Relaxed crystal structures

LaPd6Si3 (P4/mmm), relaxed in r2SCAN:
{"group": "P4/mmm", "cell": {"a": 4.006, "c": 11.011}, "sites": [["La", "1a", 0, 0, 0], ["Pd", "1c", 0.5, 0.5, 0], ["Pd", "1d", 0.5, 0.5, 0.5], ["Pd", "4i", 0, 0.5, 0.3312], ["Si", "1b", 0, 0, 0.5], ["Si", "2h", 0.5, 0.5, 0.2148]]}

LaPd6Si3 (P63/m), relaxed in r2SCAN:
{"group": "P6_3/m", "cell": {"a": 9.837, "c": 3.973}, "sites": [["La", "2c", "1/3", "2/3", 0.25], ["Pd", "6h", 0.4424, 0.0614, 0.25], ["Pd", "6h", 0.1375, 0.2556, 0.25], ["Si", "6h", 0.3907, 0.2836, 0.25]]}

LaPd6Si3 (P-6m2), relaxed in r2SCAN:
{"group": "P-6m2", "cell": {"a": 6.906, "c": 3.975}, "sites": [["La", "1a", 0, 0, 0], ["Pd", "3k", 0.2002, 0.7998, 0.5], ["Pd", "3j", 0.5292, 0.4708, 0], ["Si", "3k", 0.7912, 0.2088, 0.5]]}

LaPd6Si3 (P63mc), relaxed in r2SCAN:
{"group": "P6_3mc", "cell": {"a": 8.612, "c": 5.439}, "sites": [["La", "2b", "1/3", "2/3", 0.818], ["Pd", "6c", 0.4761, 0.5239, 0.2493], ["Pd", "6c", 0.1171, 0.8829, -0.2212], ["Si", "6c", 0.8203, 0.1797, -0.11]]}

LaPd6Si3 (Pnma), relaxed in r2SCAN:
{"group": "Pnma", "cell": {"a": 9.704, "b": 4.051, "c": 16.699}, "sites": [["La", "4c", 0.7423, 0.25, 0.103], ["Pd", "4c", 0.1763, 0.25, 0.7733], ["Pd", "4c", 0.4993, 0.25, 0.9401], ["Pd", "4c", 0.0861, 0.25, 0.0259], ["Pd", "4c", 0.7644, 0.25, 0.891], ["Pd", "4c", 0.0863, 0.25, 0.1937], ["Pd", "4c", 0.4293, 0.25, 0.1711], ["Si", "4c", 1.0066, 0.25, 0.8866], ["Si", "4c", 0.4373, 0.25, 0.7863], ["Si", "4c", 0.3312, 0.25, 0.0441]]}

LaPd6Si3 (Pmma), relaxed in r2SCAN:
{"group": "Pmma", "cell": {"a": 6.886, "b": 4.103, "c": 11.635}, "sites": [["La", "2e", 0.25, 0, 0.2462], ["Pd", "2f", 0.25, 0.5, 0.4603], ["Pd", "4j", 0.5546, 0.5, 0.1519], ["Pd", "2a", 0, 0, 0], ["Pd", "2c", 0, 0, 0.5], ["Pd", "2e", 0.25, 0, 0.703], ["Si", "2f", 0.25, 0.5, 0.0294], ["Si", "4j", 0.5605, 0.5, 0.3582]]}

LaPd6Si3 (Cmcm), relaxed in r2SCAN:
{"group": "Cmcm", "cell": {"a": 7.051, "b": 23.064, "c": 4.027}, "sites": [["La", "4c", 0, 0.1486, 0.25], ["Pd", "4c", 0, 0.6407, 0.25], ["Pd", "4c", 0, 0.9546, 0.25], ["Pd", "8g", 0.1976, 0.2923, 0.25], ["Pd", "8g", 0.2092, 0.5405, 0.25], ["Si", "4c", 0, 0.7437, 0.25], ["Si", "8g", 0.1869, 0.4023, 0.25]]}

LaPd6Si3 (P21/m), relaxed in r2SCAN:
{"group": "P2_1/m", "cell": {"a": 6.891, "b": 3.872, "c": 12.88, "beta": 108.23}, "sites": [["La", "2e", 0.1151, 0.25, 0.2989], ["Pd", "2e", 0.6129, 0.25, 0.2917], ["Pd", "2e", 0.9395, 0.25, 0.9147], ["Pd", "2e", 0.5006, 0.25, 0.5811], ["Pd", "2e", 0.1025, 0.25, 0.5777], ["Pd", "2e", 0.4005, 0.25, 0.0652], ["Pd", "2e", 0.2687, 0.25, 0.8319], ["Si", "2e", 0.7813, 0.25, 0.0608], ["Si", "2e", 0.7432, 0.25, 0.4859], ["Si", "2e", 0.5943, 0.25, 0.7927]]}

LaPd6Si3 (Pnma), relaxed in r2SCAN:
{"group": "Pnma", "cell": {"a": 24.547, "b": 3.868, "c": 6.882}, "sites": [["La", "4c", 0.1491, 0.25, 0.9367], ["Pd", "4c", 0.146, 0.25, 0.4428], ["Pd", "4c", 0.0331, 0.25, 0.3605], ["Pd", "4c", 0.0428, 0.75, 0.0111], ["Pd", "4c", 0.2086, 0.75, 0.2474], ["Pd", "4c", 0.212, 0.75, 0.6439], ["Pd", "4c", 0.0832, 0.75, 0.6317], ["Si", "4c", 0.0301, 0.25, 0.7453], ["Si", "4c", 0.243, 0.25, 0.4469], ["Si", "4c", 0.104, 0.75, 0.284]]}

LaPd6Si3 (P4212), relaxed in r2SCAN:
{"group": "P42_12", "cell": {"a": 5.8, "c": 10.188}, "sites": [["La", "2c", 0, 0.5, 0.0041], ["Si", "4d", 0, 0, 0.1222], ["Pd", "8g", 0.2544, 0.2557, 0.2487], ["Si", "2c", 0, 0.5, 0.3986], ["Pd", "4f", 0.1586, 0.1586, 0.5]]}

LaPd6Si3 (Pnma), relaxed in r2SCAN:
{"group": "Pnma", "cell": {"a": 10.252, "b": 3.868, "c": 16.975}, "sites": [["La", "4c", 0.7402, 0.25, 0.0887], ["Pd", "4c", 0.1449, 0.25, 0.7842], ["Pd", "4c", 0.5088, 0.25, 0.9411], ["Pd", "4c", 0.0873, 0.25, 0.0335], ["Pd", "4c", 0.7698, 0.25, 0.8763], ["Pd", "4c", 0.404, 0.25, 0.7703], ["Pd", "4c", 0.4332, 0.25, 0.1743], ["Si", "4c", 0.0036, 0.25, 0.8944], ["Si", "4c", 0.2167, 0.25, 0.2269], ["Si", "4c", 0.3389, 0.25, 0.0485]]}

LaPd6Si3 (P21/m), relaxed in r2SCAN:
{"group": "P2_1/m", "cell": {"a": 7.028, "b": 4.013, "c": 11.903, "beta": 90.16}, "sites": [["La", "2e", 0.2909, 0.25, 0.1734], ["Si", "2e", 0.2348, 0.75, 0.9414], ["Pd", "2e", 0.9593, 0.75, 0.08], ["Pd", "2e", 0.565, 0.75, 0.0651], ["Pd", "2e", 0.0805, 0.75, 0.3166], ["Pd", "2e", 0.7005, 0.75, 0.2804], ["Si", "2e", 0.3964, 0.75, 0.3754], ["Si", "2e", 0.8882, 0.25, 0.356], ["Pd", "2e", 0.1608, 0.25, 0.4865], ["Pd", "2e", 0.5661, 0.25, 0.4246]]}

LaPd7Si2 (P21/m), no spin, relaxed in r2SCAN:
{"group": "P2_1/m", "cell": {"a": 6.92, "b": 3.942, "c": 12.454, "beta": 97}, "sites": [["La", "2e", 0.2926, 0.25, 0.1541], ["Pd", "2e", 0.1961, 0.75, 0.8289], ["Pd", "2e", 0.9849, 0.75, 0.0725], ["Pd", "2e", 0.5763, 0.75, 0.0671], ["Pd", "2e", 0.0318, 0.75, 0.3031], ["Pd", "2e", 0.6346, 0.75, 0.2909], ["Si", "2e", 0.3485, 0.75, 0.3809], ["Si", "2e", 0.8532, 0.25, 0.3594], ["Pd", "2e", 0.1504, 0.25, 0.4787], ["Pd", "2e", 0.5472, 0.25, 0.4291]]}

LaPd6Si3 (P21/m), relaxed in r2SCAN:
{"group": "P2_1/m", "cell": {"a": 7.107, "b": 4.026, "c": 23.069, "beta": 98.26}, "sites": [["La", "2e", 0.6828, 0.75, 0.1258], ["La", "2e", 0.2809, 0.25, 0.323], ["Pd", "2e", 0.0209, 0.25, 0.1812], ["Pd", "2e", 0.411, 0.25, 0.1773], ["Pd", "2e", 0.197, 0.75, 0.106], ["Pd", "2e", 0.6329, 0.25, 0.0051], ["Pd", "2e", 0.8919, 0.75, 0.0154], ["Pd", "2e", 0.8006, 0.25, 0.331], ["Pd", "2e", 0.9508, 0.75, 0.2636], ["Pd", "2e", 0.5593, 0.75, 0.2608], ["Pd", "2e", 0.0249, 0.75, 0.397], ["Pd", "2e", 0.6294, 0.75, 0.3879], ["Pd", "2e", 0.154, 0.25, 0.4917], ["Pd", "2e", 0.5392, 0.25, 0.462], ["Si", "2e", 0.9629, 0.25, 0.0762], ["Si", "2e", 0.3686, 0.25, 0.0643], ["Si", "2e", 0.2307, 0.75, 0.2131], ["Si", "2e", 0.7369, 0.25, 0.2293], ["Si", "2e", 0.3471, 0.75, 0.434], ["Si", "2e", 0.85, 0.25, 0.4345]]}

LaPd6Si3 (P21/c), relaxed in r2SCAN:
{"group": "P2_1/c", "cell": {"a": 6.77, "b": 9.14, "c": 11.848, "beta": 115.38}, "sites": [["La", "4e", 0.2143, 0.1679, 0.1172], ["Pd", "4e", 0.0622, 0.1312, 0.7978], ["Pd", "4e", 0.1308, 0.5883, 0.9679], ["Pd", "4e", 0.2599, 0.6551, 0.38], ["Pd", "4e", 0.2923, 0.6904, 0.6464], ["Pd", "4e", 0.366, 0.0091, 0.706], ["Pd", "4e", 0.4008, 0.1517, 0.4428], ["Si", "4e", 0.0121, 0.6259, 0.1506], ["Si", "4e", 0.3385, 0.5908, 0.8412], ["Si", "4e", 0.4442, 0.0904, 0.9144]]}
